Relaxed point defects in CdSb2O6 (P42/mnm)

Each is one defect in a periodic cell, named by the atoms that it adds and removes. Nearby atoms may have rearranged, and its site needn't be the most stable one. Unless it was free, the lattice is the bulk crystal's, which may come from another functional.

One O vacancy (Cd8O47Sb16, charge +2), loosely relaxed in r2SCAN:
71
Lattice="-9.6199 0 0 0 -9.6199 0 -4.8099 -4.8099 9.5432" pbc="T T T"
Cd -4.798 -9.601 0
O -3.246 -8.062 -0.001
O -6.758 -6.759 -0.001
O -1.548 -6.337 0
Cd -4.88 -4.883 -0.001
O -8.065 -3.244 0
O -6.332 -1.553 -0.001
Cd -0.029 -0.033 -0.001
Sb -2.399 -7.2 1.599
Sb -7.199 -2.398 1.599
Sb -2.418 -2.42 1.569
O -0.893 -8.548 1.723
O -1.009 -3.821 1.745
O -3.815 -1.008 1.747
O -8.542 -0.889 1.723
O -5.829 -8.605 1.779
O -3.891 -5.854 1.752
O -8.603 -5.83 1.781
O -5.854 -3.893 1.752
Sb -7.168 -7.169 1.867
O -11.005 -11.012 2.935
O -6.183 -11.062 3.012
O -3.364 -8.253 2.986
O -11.061 -6.186 3.012
O -8.255 -3.361 2.985
O -3.401 -3.401 2.979
O -8.208 -8.203 3.112
Sb -9.622 -9.622 3.164
Sb -4.788 -9.645 3.176
O -6.182 -6.183 3.158
Sb -9.644 -4.789 3.176
Sb -4.777 -4.777 3.192
Cd -2.385 -2.387 4.651
O -8.741 -10.456 4.755
O -3.943 -10.468 4.789
O -10.464 -8.752 4.756
O -5.658 -8.758 4.752
Cd -2.424 -7.236 4.771
O -8.752 -5.657 4.751
O -3.937 -5.652 4.785
O -10.469 -3.948 4.79
O -5.649 -3.937 4.787
Cd -7.236 -2.428 4.771
Cd -7.194 -7.198 4.889
O -10.988 -11 6.383
Sb -9.587 -9.59 6.351
Sb -4.833 -9.602 6.365
Sb -9.599 -4.837 6.366
Sb -4.81 -4.813 6.378
O -3.396 -3.396 6.429
O -6.247 -11 6.529
O -10.989 -6.259 6.53
O -8.215 -8.207 6.562
O -3.445 -8.173 6.556
O -6.196 -6.201 6.604
O -8.174 -3.443 6.557
Sb -11.977 -11.981 7.674
O -10.643 -13.42 7.762
O -5.702 -13.359 7.819
O -8.697 -10.661 7.791
O -13.411 -10.64 7.762
O -10.667 -8.709 7.791
O -5.821 -8.632 7.793
O -8.625 -5.817 7.796
O -13.353 -5.703 7.818
Sb -7.207 -12.011 7.944
Sb -12.008 -7.212 7.944
Sb -7.227 -7.23 7.97
Cd -14.407 -9.611 9.541
O -8.098 -8.097 9.541
O -6.37 -6.375 9.542

One Sb vacancy (Cd8O48Sb15, charge -5), loosely relaxed in r2SCAN:
71
Lattice="-9.6199 0 0 0 -9.6199 0 -4.8099 -4.8099 9.5432" pbc="T T T"
O -6.376 -6.375 0.007
O -3.242 -3.246 0.007
Cd -9.613 -9.624 0.385
Sb -7.219 -7.221 1.617
Sb -2.442 -7.174 1.579
Sb -7.17 -2.447 1.579
Sb -2.397 -2.398 1.615
O -5.77 -8.631 1.713
O -1.153 -8.462 1.69
O -8.633 -5.776 1.716
O -0.985 -3.845 1.714
O -8.464 -1.164 1.699
O -3.844 -0.986 1.715
O -3.838 -5.78 1.763
O -5.775 -3.839 1.761
O -11.04 -11.039 2.844
O -8.195 -8.201 2.844
O -6.085 -11.11 3.026
O -3.531 -8.127 3.027
O -11.11 -6.085 3.027
O -8.123 -3.537 3.026
Sb -4.808 -9.618 3.145
O -6.199 -6.199 3.062
Sb -9.618 -4.808 3.145
O -3.417 -3.418 3.063
Sb -4.807 -4.809 3.236
Cd -7.268 -11.97 4.722
Cd -11.768 -11.768 4.686
Cd -7.468 -7.465 4.683
Cd -11.966 -7.272 4.725
O -3.933 -10.455 4.775
O -5.686 -8.784 4.775
O -8.784 -5.685 4.775
O -3.941 -5.679 4.834
O -10.454 -3.933 4.775
O -5.674 -3.944 4.833
O -8.723 -10.542 4.979
O -10.516 -8.708 4.975
Sb -9.617 -9.622 6.322
Sb -4.81 -9.62 6.36
Sb -9.619 -4.809 6.36
Sb -4.81 -4.811 6.442
O -6.174 -11.051 6.533
O -3.446 -8.186 6.536
O -11.057 -6.168 6.536
O -6.221 -6.224 6.477
O -8.184 -3.45 6.535
O -3.395 -3.401 6.477
O -11.055 -11.046 6.621
O -8.182 -8.193 6.618
O -10.619 -13.443 7.771
O -13.448 -10.625 7.77
O -8.634 -10.607 7.815
O -10.602 -8.63 7.813
O -5.791 -8.617 7.772
O -8.618 -5.798 7.768
O -5.806 -13.431 7.858
Sb -12.057 -12.058 7.926
Sb -7.237 -12.002 7.925
Sb -12 -7.238 7.927
Sb -7.18 -7.183 7.928
O -13.433 -5.809 7.863
O -12.889 -12.887 9.49
O -8.19 -12.775 9.482
O -6.464 -11.046 9.481
Cd -9.617 -9.622 9.535
Cd -4.807 -9.621 9.525
O -12.771 -8.194 9.483
O -11.047 -6.462 9.483
O -6.352 -6.346 9.49
Cd -9.614 -4.81 9.523

One Sb vacancy (Cd8O48Sb15, charge -4, atomic moments summing to 0.9 μB), loosely relaxed in r2SCAN:
71
Lattice="-9.6199 0 0 0 -9.6199 0 -4.8099 -4.8099 9.5432" pbc="T T T"
Cd -4.806 -4.813 0.038
Cd -9.616 -9.623 0.388
Sb -7.21 -7.211 1.61
Sb -2.442 -7.173 1.574
Sb -7.172 -2.447 1.573
Sb -2.408 -2.408 1.611
O -5.755 -8.618 1.712
O -1.148 -8.461 1.689
O -8.62 -5.761 1.714
O -0.997 -3.858 1.714
O -8.467 -1.161 1.692
O -3.861 -1.002 1.713
O -3.829 -5.788 1.776
O -5.783 -3.829 1.771
O -11.058 -11.052 2.858
O -8.178 -8.184 2.861
O -6.113 -11.094 3.042
O -3.505 -8.145 3.041
O -11.095 -6.11 3.043
O -8.139 -3.51 3.042
Sb -4.809 -9.62 3.141
O -6.192 -6.191 3.056
Sb -9.618 -4.81 3.142
O -3.424 -3.426 3.059
Sb -4.809 -4.809 3.247
Cd -7.295 -11.942 4.715
Cd -11.795 -11.797 4.694
Cd -7.437 -7.436 4.695
Cd -11.945 -7.294 4.715
O -3.932 -10.456 4.773
O -5.686 -8.785 4.773
O -8.784 -5.687 4.773
O -3.937 -5.684 4.835
O -10.452 -3.931 4.773
O -5.682 -3.936 4.836
O -8.809 -10.458 4.955
O -10.437 -8.785 4.959
Sb -4.808 -9.621 6.35
Sb -9.618 -4.81 6.35
Sb -4.809 -4.811 6.43
O -6.23 -11.025 6.506
Sb -9.617 -9.622 6.454
O -3.386 -8.216 6.507
O -11.028 -6.227 6.506
O -6.222 -6.223 6.473
O -8.21 -3.393 6.507
O -3.395 -3.4 6.473
O -11.047 -11.038 6.627
O -8.188 -8.204 6.624
O -10.634 -13.462 7.755
O -5.802 -13.435 7.846
O -13.467 -10.64 7.756
O -8.627 -10.618 7.84
O -10.607 -8.622 7.84
O -5.77 -8.601 7.757
O -13.437 -5.806 7.848
O -8.604 -5.781 7.753
Sb -12.066 -12.068 7.928
Sb -7.214 -12.024 7.931
Sb -12.021 -7.217 7.93
Sb -7.17 -7.175 7.928
O -12.889 -12.89 9.496
O -8.182 -12.784 9.476
O -11.183 -11.182 9.536
O -6.457 -11.051 9.474
Cd -4.807 -9.621 9.52
O -12.778 -8.19 9.475
O -8.053 -8.059 9.536
O -11.054 -6.453 9.474
O -6.352 -6.346 9.496
Cd -9.615 -4.81 9.518

One interstitial O atom (Cd8O49Sb16, charge -2), loosely relaxed in r2SCAN:
73
Lattice="-9.6199 0 0 0 -9.6199 0 -4.8099 -4.8099 9.5432" pbc="T T T"
Cd -5.012 -9.571 0.017
Cd -9.417 -9.444 0.018
O -7.162 -8.793 0.027
O -3.265 -8.174 0.016
O -8.778 -7.179 0.011
O -6.336 -6.348 0.017
O -1.746 -6.294 0.017
Cd -9.557 -5.03 0.019
Cd -4.786 -4.822 0.018
O -8.148 -3.292 0.016
O -3.251 -3.271 0.017
O -6.288 -1.751 0.017
O -1.515 -1.531 0.017
Sb -7.285 -7.301 1.498
Sb -2.437 -7.272 1.617
Sb -7.255 -2.457 1.617
Sb -2.39 -2.407 1.607
O -0.977 -3.81 1.749
O -3.804 -1.008 1.745
O -1.027 -8.686 1.754
O -3.83 -5.862 1.8
O -5.831 -3.841 1.791
O -8.691 -1.07 1.759
O -5.629 -8.476 1.93
O -8.465 -5.659 1.933
O -6.235 -10.99 2.958
O -8.241 -8.274 2.965
O -6.245 -6.253 3.025
O -10.979 -6.243 2.96
O -3.417 -3.442 3.01
O -11.064 -11.059 3.076
O -3.285 -8.271 3.109
O -8.233 -3.322 3.114
Sb -9.653 -9.669 3.171
Sb -4.762 -9.632 3.184
Sb -4.852 -4.866 3.185
Sb -9.612 -4.78 3.188
Cd -7.258 -7.275 4.737
Cd -7.098 -11.924 4.789
O -8.769 -10.49 4.78
O -3.99 -10.523 4.776
O -10.471 -8.781 4.781
O -5.69 -8.812 4.799
Cd -11.909 -7.114 4.788
O -8.8 -5.713 4.801
O -3.957 -5.678 4.796
O -10.5 -4.003 4.778
O -5.659 -3.971 4.798
Cd -2.448 -2.468 4.839
Sb -9.662 -9.677 6.392
Sb -4.805 -9.589 6.39
Sb -4.841 -4.859 6.406
Sb -9.574 -4.822 6.392
O -3.431 -8.124 6.466
O -6.242 -6.26 6.502
O -8.105 -3.454 6.467
O -11.057 -11.063 6.553
O -6.17 -11.055 6.616
O -8.23 -8.248 6.566
O -11.037 -6.187 6.616
O -3.439 -3.453 6.611
O -10.451 -13.289 7.645
O -13.281 -10.464 7.649
O -5.845 -13.505 7.821
O -8.64 -10.67 7.779
O -10.643 -8.654 7.785
O -5.794 -8.624 7.829
O -13.482 -5.861 7.819
O -8.609 -5.81 7.833
Sb -7.245 -12.083 7.959
Sb -12.062 -7.267 7.959
Sb -7.2 -7.217 7.97
Sb -12.096 -12.106 8.077

One interstitial O atom (Cd8O49Sb16, charge -1, atomic moments summing to 0.9 μB), loosely relaxed in r2SCAN:
73
Lattice="-9.6199 0 0 0 -9.6199 0 -4.8099 -4.8099 9.5432" pbc="T T T"
Cd -4.946 -9.586 0.019
Cd -9.529 -9.548 0.017
O -7.296 -8.761 0.031
O -3.256 -8.142 0.017
O -8.738 -7.311 0.004
O -6.359 -6.379 0.017
O -1.665 -6.324 0.017
Cd -9.569 -4.963 0.016
Cd -4.802 -4.823 0.017
O -8.121 -3.276 0.017
O -3.254 -3.274 0.016
O -6.308 -1.681 0.017
O -1.532 -1.546 0.017
Sb -7.251 -7.269 1.564
Sb -2.425 -7.257 1.622
Sb -7.24 -2.442 1.622
Sb -2.397 -2.414 1.611
O -1.022 -8.675 1.769
O -3.832 -5.856 1.786
O -5.83 -3.843 1.784
O -0.978 -3.81 1.753
O -8.668 -1.052 1.772
O -3.798 -1.002 1.754
O -5.661 -8.516 1.878
O -8.511 -5.693 1.875
O -6.22 -10.998 2.974
O -8.233 -8.259 2.977
O -10.989 -6.23 2.974
O -6.241 -6.246 3.032
O -3.414 -3.439 3.011
O -11.052 -11.061 3.064
O -3.315 -8.25 3.095
O -8.223 -3.344 3.094
Sb -9.647 -9.665 3.181
Sb -4.762 -9.629 3.188
Sb -4.839 -4.855 3.183
Sb -9.612 -4.782 3.188
Cd -7.114 -11.943 4.789
O -8.765 -10.49 4.785
O -3.976 -10.511 4.786
O -10.468 -8.781 4.787
O -5.679 -8.799 4.791
Cd -7.256 -7.272 4.758
Cd -11.924 -7.133 4.789
O -8.787 -5.701 4.79
O -3.957 -5.681 4.79
O -10.49 -3.991 4.787
O -5.657 -3.969 4.792
Cd -2.444 -2.462 4.819
Sb -9.648 -9.668 6.394
Sb -4.802 -9.59 6.389
Sb -4.838 -4.856 6.396
Sb -9.575 -4.819 6.389
O -11.045 -11.065 6.546
O -3.417 -8.149 6.482
O -6.239 -6.256 6.512
O -8.132 -3.436 6.483
O -6.176 -11.043 6.603
O -8.227 -8.247 6.567
O -11.027 -6.191 6.603
O -3.427 -3.447 6.6
O -10.481 -13.333 7.703
O -13.316 -10.493 7.7
O -5.839 -13.492 7.806
O -8.639 -10.663 7.793
O -10.643 -8.656 7.792
O -5.791 -8.622 7.823
O -13.472 -5.856 7.807
O -8.608 -5.81 7.824
Sb -12.063 -12.079 8.015
Sb -7.234 -12.068 7.955
Sb -12.049 -7.253 7.955
Sb -7.206 -7.223 7.965

One interstitial Cd atom (Cd9O48Sb16, charge +2), loosely relaxed in r2SCAN:
73
Lattice="-9.6199 0 0 0 -9.6199 0 -4.8099 -4.8099 9.5432" pbc="T T T"
Cd -7.224 -9.61 0.033
Cd -0.405 -9.387 0.011
O -3.339 -7.995 0.014
O -8.308 -7.764 0.014
O -1.515 -6.458 0.014
O -6.354 -6.331 0.014
Cd -0.031 -4.875 0.013
Cd -4.835 -4.731 0.014
O -8.13 -3.273 0.016
O -3.331 -3.167 0.014
O -6.167 -1.848 0.015
O -1.553 -1.58 0.015
Cd -4.425 -0.217 0.015
Sb -2.471 -7.176 1.634
Sb -2.393 -2.431 1.636
O -8.571 -0.95 1.649
O -5.905 -8.646 1.653
Sb -7.228 -7.052 1.663
O -1.071 -3.886 1.75
Sb -7.254 -2.549 1.665
O -3.787 -5.718 1.755
O -8.558 -5.634 1.84
O -5.914 -3.96 1.843
O -1.149 -8.666 1.873
O -3.725 -0.953 1.88
O -10.913 -11.125 3.016
O -6.22 -11.068 2.967
O -8.27 -8.148 2.963
O -3.567 -8.103 3.018
O -11.009 -6.253 3.019
O -3.462 -3.36 3.026
O -6.125 -6.303 3.093
O -8.363 -3.293 3.092
Sb -9.597 -9.639 3.163
Sb -4.887 -9.585 3.167
Sb -9.704 -4.772 3.226
Sb -4.777 -4.83 3.228
O -8.663 -10.418 4.749
Cd -2.49 -11.973 4.77
O -3.99 -10.396 4.766
O -10.496 -8.832 4.765
O -5.816 -8.8 4.752
Cd -11.991 -7.247 4.771
Cd -7.306 -7.174 4.802
O -8.803 -5.588 4.806
O -3.859 -5.618 4.824
O -10.629 -3.992 4.822
O -5.677 -4.013 4.808
Cd -7.18 -2.435 4.804
Sb -9.59 -9.642 6.348
Sb -4.892 -9.584 6.347
Sb -9.699 -4.776 6.407
Sb -4.787 -4.83 6.409
O -10.925 -11.126 6.486
O -3.556 -8.101 6.488
O -8.385 -12.907 6.555
O -6.196 -11.066 6.551
O -8.289 -8.158 6.551
O -11.022 -6.268 6.603
O -6.099 -6.32 6.553
O -3.463 -3.339 6.604
O -5.968 -13.481 7.695
O -13.369 -10.45 7.731
O -10.738 -8.779 7.73
O -8.527 -5.753 7.693
O -8.59 -10.521 7.818
O -5.89 -8.702 7.819
O -10.726 -13.469 7.923
Sb -7.28 -11.986 7.936
Sb -12.04 -11.872 7.91
Sb -12.063 -7.354 7.912
Sb -7.202 -7.239 7.936
O -13.378 -5.754 7.928

One interstitial Sb atom (Cd8O48Sb17, charge +5), loosely relaxed in r2SCAN:
73
Lattice="-9.6199 0 0 0 -9.6199 0 -4.8099 -4.8099 9.5432" pbc="T T T"
Cd -1.883 -9.508 0.001
O -3.905 -0.833 1.455
O -5.877 -8.695 1.554
Sb -7.332 -7.109 1.596
Sb -2.437 -2.551 1.614
O -1.046 -8.506 1.718
Sb -2.478 -7.055 1.702
O -5.898 -3.864 1.729
Sb -7.249 -2.468 1.682
O -8.693 -5.73 1.768
O -3.805 -5.646 1.805
O -1.073 -3.91 1.82
O -8.716 -1.118 1.886
O -1.612 -10.923 2.908
O -8.227 -8.247 2.946
O -6.188 -11.037 2.973
O -3.511 -8.162 2.968
O -6.203 -6.299 2.981
O -3.596 -3.244 3.016
O -11.032 -6.229 3.103
O -8.245 -3.436 3.063
Sb -9.73 -9.573 3.164
Sb -4.845 -9.604 3.156
Sb -9.648 -4.814 3.24
Sb -4.919 -4.768 3.204
O -3.959 -10.452 4.706
O -5.719 -8.757 4.717
O -10.609 -8.741 4.748
Cd -7.331 -11.962 4.753
O -8.865 -10.422 4.752
Cd -7.255 -7.216 4.764
Cd -2.521 -7.153 4.787
O -8.77 -5.643 4.834
O -4.057 -5.612 4.786
O -10.528 -3.947 4.824
O -5.803 -3.934 4.792
Cd -2.446 -2.407 4.775
Sb -9.728 -9.578 6.334
Sb -4.839 -9.625 6.3
O -6.22 -11.042 6.436
Sb -9.656 -4.796 6.384
Sb -4.922 -4.766 6.375
O -3.434 -8.248 6.477
O -8.403 -8.057 6.523
O -11.014 -11.11 6.557
O -11 -6.226 6.565
O -6.422 -6.117 6.631
O -8.324 -3.353 6.572
O -3.417 -3.44 6.594
O -8.616 -10.458 7.734
O -5.885 -8.723 7.721
O -3.91 -5.931 7.654
O -5.861 -13.32 7.82
Sb -7.289 -11.867 7.837
O -13.504 -10.543 7.771
O -10.706 -8.672 7.808
Sb -12.141 -11.921 7.942
Sb -7.247 -7.361 7.926
Sb -12.059 -7.278 7.857
O -10.691 -13.506 7.985
O -8.72 -5.646 8.083
Sb -9.806 -14.365 9.541
O -8.371 -12.865 9.54
O -13.088 -12.672 9.541
O -11.189 -11.204 9.541
O -6.544 -11.174 9.541
Cd -9.67 -9.663 9.541
Cd -4.864 -9.577 9.541
O -12.868 -7.961 9.541
O -8.199 -8.026 9.542
O -6.163 -6.701 9.542
O -11.221 -6.171 9.542
Cd -13.601 -5.058 9.541

One interstitial Sb atom (Cd8O48Sb17, charge +3), loosely relaxed in r2SCAN:
73
Lattice="-9.6199 0 0 0 -9.6199 0 -4.8099 -4.8099 9.5432" pbc="T T T"
Cd -1.945 -9.499 0
O -3.366 -3.247 0
O -1.356 -1.872 0
O -3.897 -0.861 1.472
O -5.88 -8.666 1.587
Sb -7.335 -7.129 1.598
Sb -2.449 -2.536 1.621
O -1.036 -8.504 1.702
Sb -2.469 -7.046 1.693
O -8.723 -5.768 1.749
O -5.865 -3.833 1.711
Sb -7.244 -2.466 1.671
O -3.832 -5.671 1.81
O -1.069 -3.891 1.82
O -8.695 -1.113 1.904
O -1.601 -10.918 2.919
O -6.191 -11.034 2.981
O -8.234 -8.242 2.971
O -3.483 -8.176 2.968
O -6.237 -6.257 2.981
O -8.222 -3.466 3.049
O -3.572 -3.273 3.039
O -11.05 -6.208 3.112
Sb -9.729 -9.57 3.169
Sb -4.831 -9.61 3.168
Sb -9.643 -4.82 3.225
Sb -4.923 -4.76 3.201
Cd -7.342 -11.964 4.747
O -3.957 -10.467 4.728
O -10.607 -8.726 4.75
O -5.694 -8.747 4.731
Cd -2.418 -12.018 4.775
O -8.885 -10.439 4.76
Cd -7.228 -7.209 4.766
Cd -2.532 -7.153 4.793
O -8.768 -5.659 4.812
O -4.08 -5.631 4.783
O -10.505 -3.937 4.805
O -5.797 -3.917 4.786
Sb -9.732 -9.571 6.337
Sb -4.835 -9.632 6.315
O -6.239 -11.022 6.428
Sb -9.642 -4.802 6.37
Sb -4.921 -4.759 6.372
O -3.414 -8.275 6.49
O -8.385 -8.082 6.501
O -11.046 -11.069 6.558
O -10.997 -6.229 6.557
O -6.412 -6.108 6.621
O -8.293 -3.369 6.57
O -3.427 -3.428 6.569
O -3.885 -5.925 7.637
O -8.637 -10.477 7.732
O -5.879 -8.699 7.717
O -5.851 -13.318 7.835
Sb -7.28 -11.859 7.846
O -13.529 -10.576 7.793
O -10.675 -8.646 7.825
O -10.692 -13.481 7.945
Sb -12.144 -11.94 7.941
Sb -12.054 -7.278 7.867
Sb -7.259 -7.347 7.92
O -8.708 -5.673 8.073
Sb -9.828 -14.354 9.54
O -8.372 -12.826 9.539
O -13.041 -12.748 9.54
O -11.234 -11.168 9.54
O -6.531 -11.13 9.541
Cd -9.66 -9.684 9.542
Cd -4.872 -9.555 9.541
O -12.887 -7.974 9.541
O -11.242 -6.181 9.542
Cd -13.695 -5.106 9.541

One interstitial Sb atom (Cd8O48Sb17, charge +1), loosely relaxed in r2SCAN:
73
Lattice="-9.6199 0 0 0 -9.6199 0 -4.8099 -4.8099 9.5432" pbc="T T T"
Cd -4.948 -9.425 0.027
O -3.745 -1.033 1.424
Sb -7.297 -7.141 1.545
Sb -2.359 -7.111 1.505
Sb -7.18 -2.493 1.533
Sb -2.443 -2.517 1.482
O -1.052 -8.622 1.571
O -5.826 -3.897 1.648
O -8.615 -5.719 1.665
O -3.72 -5.71 1.791
O -1.046 -3.831 1.834
O -8.472 -10.488 2.025
O -6.102 -8.732 2.014
O -1.691 -10.936 2.936
O -3.276 -8.165 2.908
O -6.182 -6.209 2.924
O -8.246 -3.42 2.948
O -5.978 -1.574 2.932
O -8.439 -8.043 3.015
O -10.937 -6.294 2.995
O -3.509 -3.268 2.998
Sb -4.22 -9.834 3.149
Sb -4.822 -4.749 3.144
Sb -9.977 -9.537 3.155
Sb -9.599 -4.869 3.174
Sb -7.096 -9.595 3.629
O -9.151 -10.631 4.729
O -5.36 -8.713 4.701
O -10.645 -8.713 4.803
Cd -2.516 -7.116 4.76
Cd -6.956 -6.94 4.799
O -8.67 -5.634 4.783
O -3.981 -5.577 4.762
O -10.446 -4.054 4.785
O -5.768 -3.99 4.756
Cd -7.467 -2.628 4.801
Cd -11.863 -2.512 4.782
O -3.712 -10.525 4.916
O -6.194 -11.075 6.383
Sb -4.74 -9.66 6.406
Sb -9.691 -9.591 6.372
O -8.226 -8.18 6.36
Sb -9.606 -4.888 6.412
Sb -4.821 -4.735 6.388
O -10.976 -6.288 6.478
O -3.464 -3.323 6.482
O -11.05 -11.027 6.599
O -3.394 -8.199 6.562
O -6.163 -6.186 6.616
O -8.266 -3.438 6.615
O -10.718 -13.507 7.736
O -8.557 -10.558 7.686
O -5.872 -8.684 7.691
O -13.349 -5.729 7.735
O -5.811 -13.409 7.826
O -10.6 -8.608 7.827
O -8.632 -5.843 7.849
Sb -12.073 -12.051 7.927
Sb -7.187 -11.981 7.892
O -13.447 -10.615 7.876
Sb -7.254 -7.269 7.883
Sb -11.997 -7.185 7.913
O -8.064 -8.195 9.449
O -12.937 -12.893 9.533
O -8.149 -12.73 9.508
O -11.094 -11.311 9.523
O -6.331 -11.1 9.467
Cd -9.586 -9.763 9.499
Cd -4.892 -9.468 9.526
O -12.946 -7.984 9.499
O -6.257 -6.538 9.491
O -11.169 -6.327 9.532
Cd -14.367 -4.953 9.541

One interstitial Sb atom (Cd8O48Sb17, charge +4, atomic moments summing to 0.9 μB), loosely relaxed in r2SCAN:
73
Lattice="-9.6199 0 0 0 -9.6199 0 -4.8099 -4.8099 9.5432" pbc="T T T"
Cd -1.93 -9.502 0.001
O -3.37 -3.238 -0.001
O -3.904 -0.849 1.462
O -5.874 -8.676 1.573
Sb -7.337 -7.124 1.595
Sb -2.441 -2.542 1.617
O -1.038 -8.502 1.707
Sb -2.474 -7.048 1.699
O -5.869 -3.838 1.717
Sb -7.242 -2.465 1.677
O -8.722 -5.762 1.755
O -3.828 -5.668 1.808
O -1.064 -3.893 1.819
O -8.701 -1.115 1.902
O -1.609 -10.915 2.911
O -6.189 -11.031 2.979
O -8.228 -8.244 2.963
O -3.488 -8.176 2.969
O -6.232 -6.268 2.978
O -3.575 -3.265 3.03
O -11.051 -6.21 3.111
O -8.222 -3.462 3.052
Sb -9.728 -9.569 3.168
Sb -4.834 -9.609 3.164
Sb -9.645 -4.819 3.23
Sb -4.922 -4.762 3.202
Cd -7.339 -11.963 4.748
O -3.96 -10.465 4.719
O -10.605 -8.727 4.749
O -5.698 -8.748 4.725
Cd -2.423 -12.019 4.774
O -8.884 -10.437 4.757
Cd -7.233 -7.209 4.766
Cd -2.53 -7.153 4.792
O -8.77 -5.658 4.821
O -4.077 -5.628 4.784
O -10.509 -3.938 4.813
O -5.797 -3.919 4.789
Sb -9.731 -9.573 6.336
Sb -4.836 -9.631 6.31
O -6.238 -11.025 6.43
Sb -9.646 -4.8 6.374
Sb -4.92 -4.76 6.373
O -3.414 -8.272 6.487
O -8.386 -8.075 6.51
O -11.04 -11.08 6.561
O -10.998 -6.224 6.56
O -6.419 -6.107 6.628
O -8.3 -3.368 6.57
O -3.421 -3.434 6.576
O -3.893 -5.927 7.639
O -8.635 -10.475 7.733
O -5.875 -8.704 7.719
O -5.853 -13.317 7.832
Sb -7.285 -11.861 7.84
O -13.529 -10.571 7.786
O -10.679 -8.649 7.819
Sb -12.146 -11.935 7.943
Sb -7.252 -7.353 7.923
Sb -12.053 -7.276 7.862
O -10.686 -13.49 7.963
O -8.716 -5.661 8.08
Sb -9.822 -14.358 9.541
O -8.377 -12.842 9.539
O -13.049 -12.737 9.54
O -11.227 -11.172 9.54
O -6.542 -11.148 9.541
Cd -9.664 -9.677 9.541
Cd -4.868 -9.563 9.541
O -12.878 -7.963 9.542
O -6.163 -6.685 9.542
O -11.231 -6.175 9.542
Cd -13.678 -5.099 9.542

One interstitial Sb atom (Cd8O48Sb17, charge +2, atomic moments summing to 0.9 μB), loosely relaxed in r2SCAN:
73
Lattice="-9.6199 0 0 0 -9.6199 0 -4.8099 -4.8099 9.5432" pbc="T T T"
O -8.079 -8.085 0.004
O -6.345 -1.54 0.004
O -1.087 -8.637 1.527
Sb -7.253 -7.119 1.539
Sb -2.377 -7.109 1.497
Sb -7.18 -2.496 1.541
Sb -2.438 -2.51 1.497
O -3.735 -0.987 1.537
O -8.581 -5.706 1.688
O -5.846 -3.905 1.687
O -3.724 -5.716 1.792
O -1.093 -3.907 1.79
O -8.411 -10.454 2.057
O -6.025 -8.786 2.055
O -1.555 -11.06 2.936
O -3.255 -8.186 2.937
O -6.134 -6.248 2.936
O -8.297 -3.373 2.937
O -8.423 -8.057 3.007
O -10.914 -6.346 2.982
O -3.52 -3.273 2.983
O -6.014 -1.554 3.02
Sb -4.382 -9.726 3.135
Sb -10.058 -9.511 3.13
Sb -9.626 -4.859 3.157
Sb -4.807 -4.759 3.157
Sb -7.221 -9.614 3.64
O -8.974 -10.504 4.695
O -5.456 -8.74 4.688
O -3.745 -10.467 4.825
O -10.678 -8.766 4.823
Cd -2.485 -7.105 4.77
Cd -6.987 -6.92 4.803
O -8.689 -5.615 4.764
O -3.945 -5.564 4.769
O -10.472 -4.04 4.767
O -5.755 -4.018 4.762
Cd -7.446 -2.697 4.804
Cd -11.953 -2.522 4.769
O -6.203 -11.07 6.368
Sb -4.749 -9.661 6.394
Sb -9.679 -9.583 6.392
O -8.222 -8.175 6.365
Sb -9.623 -4.875 6.396
Sb -4.809 -4.747 6.396
O -11.002 -11.064 6.544
O -3.427 -8.181 6.543
O -10.959 -6.307 6.492
O -3.477 -3.31 6.496
O -6.131 -6.21 6.613
O -8.298 -3.413 6.615
O -8.546 -10.539 7.704
O -5.88 -8.7 7.701
O -13.33 -5.718 7.745
O -10.724 -3.906 7.744
O -5.825 -13.42 7.817
O -13.412 -10.605 7.839
O -10.633 -8.632 7.832
O -8.61 -5.827 7.819
Sb -12.04 -12.047 7.917
Sb -7.194 -11.983 7.89
Sb -7.236 -7.259 7.889
Sb -12.009 -7.194 7.915
Cd -9.703 -14.302 9.532
O -8.169 -12.723 9.508
O -11.08 -11.277 9.509
O -6.329 -11.112 9.462
Cd -9.576 -9.726 9.514
Cd -4.858 -9.509 9.514
O -8.101 -8.129 9.461
O -12.969 -7.962 9.509
O -6.264 -6.515 9.508
Cd -14.347 -4.939 9.533
